Relaxed structures from a DFT study of gaseous ZrCp(OH)3; name: (cyclopentadienyl)trihydroxozirconium

They can include metastable forms and fragments. An ion may have rearranged or come apart. Learned potentials proposed many of the starting structures.

The neutral form of ZrCp(OH)3 (5 C, 8 H, 3 O and 1 Zr atoms, singlet), relaxed in ωB97X-D3(BJ):
17
pbc="F F F"
Zr 0.173 -0.776 0.674
C 0.943 1.256 -0.597
C -0.194 1.669 0.145
C -1.321 0.978 -0.359
C -0.884 0.145 -1.424
C 0.511 0.324 -1.575
H 1.969 1.592 -0.439
H -0.194 2.372 0.977
H -2.342 1.058 0.015
H -1.512 -0.525 -2.012
H 1.147 -0.186 -2.298
O 1.584 -1.997 0.12
H 2.257 -2.301 -0.486
O 0.698 -0.16 2.446
H 0.885 0.531 3.079
O -1.401 -1.89 0.953
H -2.319 -2.089 0.782

The cation of ZrCp(OH)3 (5 C, 8 H, 3 O and 1 Zr atoms, charge +1, doublet), relaxed in ωB97X-D3(BJ):
17
pbc="F F F"
Zr 0.156 -0.799 0.768
C 0.956 1.226 -0.849
C 0.016 1.743 0.039
C -1.254 1.193 -0.323
C -1.058 0.229 -1.401
C 0.272 0.257 -1.743
H 2.016 1.481 -0.9
H 0.192 2.489 0.814
H -2.216 1.454 0.125
H -1.844 -0.368 -1.863
H 0.763 -0.315 -2.532
O 1.807 -1.538 0.173
H 2.601 -2.074 0.108
O 0.324 -0.173 2.547
H 0.416 0.032 3.48
O -1.262 -2.059 0.72
H -1.885 -2.778 0.839

The anion of ZrCp(OH)3 (5 C, 8 H, 3 O and 1 Zr atoms, charge -1, doublet), relaxed in ωB97X-D3(BJ):
17
pbc="F F F"
Zr 0.081 -0.561 0.63
C -0.394 1.774 -0.256
C -1.419 0.917 -0.749
C -0.81 0.031 -1.684
C 0.569 0.341 -1.761
C 0.827 1.417 -0.881
H -0.508 2.528 0.523
H -2.479 0.966 -0.501
H -1.302 -0.793 -2.203
H 1.31 -0.212 -2.339
H 1.802 1.851 -0.661
O 0.631 -2.293 -0.342
H 0.547 -2.994 0.317
O 1.071 0.583 2.034
H 1.247 0.031 2.803
O -0.289 -1.92 2.181
H -0.885 -1.665 2.889
